Relaxed structures: I4/mcm CuAl2(110) on P63/mmc LaSeF(0001)

3 cells of CuAl2(110) on 4 of LaSeF(0001), with [1-10] along [11-20]; the film is strained by +1.4% and −0.7% in the plane and −0.1% along its normal. The learned potential PET-MAD placed the film on the substrate, for up to three pairs of terminations. DFT then relaxed up to 6 Å on each side of the interface, with the rest of the substrate held and the rest of the film rigid, and the same atoms of each slab alone.

The strained slab of I4/mcm CuAl2(110) alone (36 Al and 18 Cu atoms), relaxed in r2SCAN+rVV10:
54
Lattice="-8.4107 0 0 4.2054 -7.2839 0 0 0 24" pbc="T T F"
Al 0.789 -6.252 6.538
Al 3.512 -6.209 6.538
Al -3.417 -3.824 6.538
Al -0.694 -3.781 6.538
Al -4.899 -1.353 6.538
Al 0.789 -1.396 6.538
Al -2.055 -6.23 7.806
Al 2.15 -3.802 7.805
Al -2.055 -1.373 7.805
Cu -4.158 -5.016 8.672
Cu 0.048 -5.016 8.662
Cu -4.157 -2.588 8.662
Cu 0.047 -2.588 8.672
Cu -4.158 -0.161 8.672
Cu 0.048 -0.16 8.662
Al 2.15 -6.23 9.342
Al -2.055 -3.802 9.341
Al -6.261 -1.375 9.342
Al -3.399 -6.236 10.768
Al -0.709 -6.222 10.768
Al -4.914 -3.794 10.768
Al 0.807 -3.808 10.768
Al -3.399 -1.38 10.768
Al -0.709 -1.366 10.768
Al 2.153 -6.229 12.098
Al -2.052 -3.8 12.098
Al -6.258 -1.373 12.098
Cu -4.156 -5.013 12.861
Cu 0.049 -5.013 12.86
Cu -4.156 -2.585 12.86
Cu 0.049 -2.586 12.861
Cu -4.156 -0.158 12.861
Cu 0.049 -0.157 12.86
Al -2.054 -6.228 13.607
Al 2.152 -3.8 13.607
Al -2.054 -1.372 13.607
Al 0.776 -6.231 14.942
Al 3.525 -6.23 14.941
Al -3.43 -3.803 14.942
Al -0.68 -3.802 14.941
Al -4.886 -1.374 14.941
Al 0.776 -1.375 14.942
Al -2.052 -6.231 16.344
Al 2.153 -3.803 16.344
Al -2.052 -1.375 16.344
Cu -4.155 -5.016 17.044
Cu 0.051 -5.015 17.045
Cu -4.154 -2.587 17.045
Cu 0.05 -2.588 17.044
Cu -4.155 -0.16 17.044
Cu 0.051 -0.159 17.045
Al 2.152 -6.23 17.457
Al -2.054 -3.803 17.457
Al -6.259 -1.375 17.457

The interface (36 Al, 18 Cu, 20 F, 20 La and 20 Se atoms), relaxed in r2SCAN+rVV10:
114
Lattice="-8.4107 0 0 4.2054 -7.2839 0 0 0 48" pbc="T T F"
F -3.636 -4.532 6.817
F -5.739 -0.89 6.817
La -2.314 -6.198 7.926
La -4.417 -2.556 7.926
Se -2.137 -3.663 9.524
Se -4.24 -0.021 9.524
Se 2.102 -3.642 9.601
Se -0.001 0 9.601
F -2.073 -6.056 11.633
F 2.086 -6.084 11.597
La -4.209 -4.862 11.617
La 0.014 -4.853 11.595
F -4.175 -2.413 11.633
F -0.017 -2.442 11.597
La -6.312 -1.221 11.617
La -2.089 -1.211 11.595
Se -2.103 -3.642 13.664
Se 2.103 -3.642 13.664
Se -4.205 0 13.664
Se 0 0 13.664
La -2.103 -6.07 15.712
La 2.103 -6.07 15.712
F -4.205 -4.856 15.712
F 0 -4.856 15.712
La -4.205 -2.428 15.712
La 0 -2.428 15.712
F -6.308 -1.214 15.712
F -2.103 -1.214 15.712
Se -2.103 -3.642 17.761
Se 2.103 -3.642 17.761
Se -4.205 0 17.761
Se 0 0 17.761
F -2.103 -6.07 19.809
F 2.103 -6.07 19.809
La -4.205 -4.856 19.809
La 0 -4.856 19.809
F -4.205 -2.428 19.809
F 0 -2.428 19.809
La -6.308 -1.214 19.809
La -2.103 -1.214 19.809
Se -2.103 -3.642 21.857
Se 2.103 -3.642 21.857
Se -4.205 0 21.857
Se 0 0 21.857
La -2.084 -6.059 23.909
La 2.09 -6.085 23.903
F 0.04 -4.833 23.899
La -4.18 -2.414 23.889
La -0.02 -2.432 23.903
F -2.077 -1.199 23.903
F -4.25 -4.862 23.951
F -6.335 -1.249 23.951
Se 0.011 -7.254 25.889
Se -2.072 -3.646 25.889
Se -4.186 -7.275 26.032
Se 2.073 -3.659 26.074
La -4.047 -4.706 27.547
La -6.094 -1.156 27.548
F -3.924 -2.265 28.333
F -2.47 -6.286 28.525
Al -3.148 -1.818 29.918
Al 1.196 -4.16 30.133
Al -2.939 -6.549 30.274
Cu 1.175 -6.623 30.643
Cu -5.11 -5.376 30.687
Cu -0.945 -2.948 30.66
Cu -7.216 -1.732 30.688
Cu -3.024 -4.143 30.838
Cu -5.104 -0.544 30.844
Al -0.961 -0.546 31.222
Al -0.865 -5.36 31.515
Al -5.127 -2.956 31.509
Al 1.883 -5.353 32.794
Al 0.509 -2.973 32.802
Al -3.698 -5.412 32.875
Al -2.319 -2.908 32.859
Al -6.539 -0.497 32.881
Al -3.681 -0.539 32.861
Al -0.904 -5.373 34.225
Al -5.108 -2.941 34.239
Al -0.905 -0.519 34.198
Cu 1.205 -6.582 34.962
Cu -5.116 -5.374 34.965
Cu -3.008 -4.159 34.992
Cu -0.899 -2.946 34.955
Cu -7.22 -1.736 34.972
Cu -5.109 -0.514 34.992
Al -3.007 -6.588 35.757
Al 1.198 -4.16 35.757
Al -3.007 -1.732 35.757
Al 2.623 -6.631 37.085
Al -0.235 -6.539 37.083
Al -1.582 -4.203 37.085
Al -4.44 -4.111 37.083
Al -5.788 -1.775 37.085
Al -0.235 -1.683 37.083
Al -3.016 -6.585 38.476
Al 1.189 -4.157 38.476
Al -3.016 -1.729 38.476
Cu 1.192 -6.584 39.18
Cu -5.116 -5.37 39.18
Cu -3.013 -4.156 39.18
Cu -0.91 -2.942 39.18
Cu -7.218 -1.728 39.18
Cu -5.116 -0.514 39.18
Al -0.912 -5.372 40.024
Al -5.117 -2.943 40.024
Al -0.912 -0.516 40.024
Al -3.699 -5.398 41.31
Al 1.878 -5.345 41.31
Al 0.506 -2.97 41.31
Al -2.327 -2.918 41.31
Al -6.533 -0.49 41.31
Al -3.699 -0.542 41.31

The strained slab of I4/mcm CuAl2(110) alone (36 Al and 18 Cu atoms), relaxed in r2SCAN+rVV10:
54
Lattice="-8.4107 0 0 4.2054 -7.2839 0 0 0 24" pbc="T T F"
Al -2.999 -6.58 6.395
Al 1.206 -4.152 6.395
Al -2.999 -1.724 6.395
Cu 1.206 -6.58 6.888
Cu -5.102 -5.366 6.909
Cu -3 -4.152 6.888
Cu -0.897 -2.938 6.909
Cu -7.205 -1.724 6.888
Cu -5.102 -0.51 6.909
Al -0.897 -5.366 7.631
Al -5.102 -2.938 7.63
Al -0.897 -0.51 7.63
Al -3.684 -5.392 9.006
Al 1.891 -5.339 9.006
Al 0.522 -2.964 9.006
Al -2.314 -2.911 9.006
Al -6.519 -0.483 9.006
Al -3.684 -0.536 9.006
Al -0.896 -5.365 10.392
Al -5.102 -2.937 10.392
Al -0.896 -0.509 10.392
Cu 1.206 -6.579 11.121
Cu -5.101 -5.366 11.125
Cu -2.999 -4.151 11.121
Cu -0.896 -2.938 11.125
Cu -7.205 -1.724 11.121
Cu -5.101 -0.51 11.125
Al -2.998 -6.58 11.901
Al 1.207 -4.152 11.901
Al -2.998 -1.724 11.901
Al 2.632 -6.623 13.23
Al -0.226 -6.531 13.228
Al -1.574 -4.195 13.23
Al -4.432 -4.103 13.228
Al -5.779 -1.767 13.23
Al -0.226 -1.675 13.228
Al -3.008 -6.577 14.62
Al 1.198 -4.149 14.62
Al -3.008 -1.721 14.62
Cu 1.201 -6.576 15.324
Cu -5.107 -5.362 15.325
Cu -3.004 -4.148 15.324
Cu -0.902 -2.934 15.325
Cu -7.21 -1.72 15.324
Cu -5.107 -0.506 15.325
Al -0.903 -5.364 16.168
Al -5.108 -2.936 16.168
Al -0.903 -0.508 16.168
Al -3.69 -5.39 17.454
Al 1.887 -5.338 17.454
Al 0.515 -2.962 17.454
Al -2.318 -2.91 17.454
Al -6.524 -0.482 17.454
Al -3.69 -0.534 17.454

The interface (36 Al, 18 Cu, 20 F, 20 La and 20 Se atoms), relaxed in r2SCAN+rVV10:
114
Lattice="-8.4107 0 0 4.2054 -7.2839 0 0 0 46.08" pbc="T T F"
Se -4.077 -7.21 6.725
Se -6.18 -3.568 6.725
F -0.27 -5.011 8.011
F -2.372 -1.369 8.011
La 2.196 -6.018 8.31
La 0.093 -2.376 8.31
F -4.106 -4.803 8.648
F -6.209 -1.161 8.648
La -2.202 -6.13 8.753
La -4.305 -2.488 8.753
Se 0.065 -7.244 10.585
Se 2.031 -3.683 10.621
Se -2.038 -3.602 10.585
Se -0.072 -0.041 10.621
F -2.103 -6.07 12.653
F 2.103 -6.07 12.653
La -4.205 -4.856 12.653
La 0 -4.856 12.653
F -4.205 -2.428 12.653
F 0 -2.428 12.653
La -6.308 -1.214 12.653
La -2.103 -1.214 12.653
Se -2.103 -3.642 14.701
Se 2.103 -3.642 14.701
Se -4.205 0 14.701
Se 0 0 14.701
La -2.103 -6.07 16.749
La 2.103 -6.07 16.749
F -4.205 -4.856 16.749
F 0 -4.856 16.749
La -4.205 -2.428 16.749
La 0 -2.428 16.749
F -6.308 -1.214 16.749
F -2.103 -1.214 16.749
Se -2.103 -3.642 18.798
Se 2.103 -3.642 18.798
Se -4.205 0 18.798
Se 0 0 18.798
F -2.103 -6.07 20.846
F 2.103 -6.07 20.846
La -4.205 -4.856 20.846
La 0 -4.856 20.846
F -4.205 -2.428 20.846
F 0 -2.428 20.846
La -6.308 -1.214 20.846
La -2.103 -1.214 20.846
Se -4.173 -7.266 22.929
Se -0.039 -7.264 22.871
Se -2.096 -3.675 22.894
Se 2.073 -3.63 22.9
La -4.189 -2.385 24.762
La 2.08 -6.097 24.919
F -1.997 -1.19 24.889
La -2.148 -6.078 25.014
F 0.071 -4.801 25.038
La -0.037 -2.447 24.977
F -4.358 -4.809 25.08
F -6.419 -1.317 25.14
Se -4.169 -0.066 26.613
Se -2.246 -3.618 26.73
Al 3.619 -6.319 28.126
Al -0.551 -3.836 28.509
Al -4.886 -1.426 28.512
Cu 1.531 -5.047 28.809
Cu 1.473 -2.623 28.813
Cu -2.721 -0.171 28.849
Cu -2.735 -5.075 28.878
Cu -6.962 -0.192 28.892
Cu -2.757 -2.616 28.995
Al -4.855 -3.911 29.635
Al -0.636 -6.226 29.733
Al -0.619 -1.367 29.668
Al -3.509 -6.266 30.979
Al 2.19 -6.243 30.968
Al -1.943 -3.838 31.018
Al 0.796 -3.814 31.019
Al -6.247 -1.396 31.02
Al -3.527 -1.372 31.012
Al -0.644 -1.402 32.348
Al -0.648 -6.231 32.393
Al -4.85 -3.819 32.376
Cu -2.753 -5.032 33.111
Cu 1.467 -5.036 33.128
Cu -2.744 -2.607 33.112
Cu 1.466 -2.607 33.145
Cu -6.967 -0.176 33.123
Cu -2.744 -0.175 33.11
Al 3.563 -6.25 33.913
Al -0.643 -3.821 33.913
Al -4.848 -1.394 33.913
Al -1.996 -6.251 35.242
Al 0.701 -6.252 35.239
Al -6.201 -3.823 35.242
Al -3.505 -3.824 35.239
Al -1.996 -1.395 35.242
Al 0.701 -1.396 35.239
Al 3.555 -6.256 36.632
Al -0.65 -3.828 36.632
Al -4.855 -1.4 36.632
Cu -2.752 -5.039 37.337
Cu 1.453 -5.039 37.336
Cu -2.752 -2.611 37.336
Cu 1.453 -2.611 37.337
Cu -6.957 -0.183 37.336
Cu -2.752 -0.183 37.337
Al -0.648 -6.255 38.18
Al -4.854 -3.827 38.18
Al -0.648 -1.399 38.18
Al -3.482 -6.253 39.466
Al 2.186 -6.254 39.466
Al -2.019 -3.826 39.466
Al 0.724 -3.826 39.466
Al -6.225 -1.398 39.466
Al -3.482 -1.398 39.466
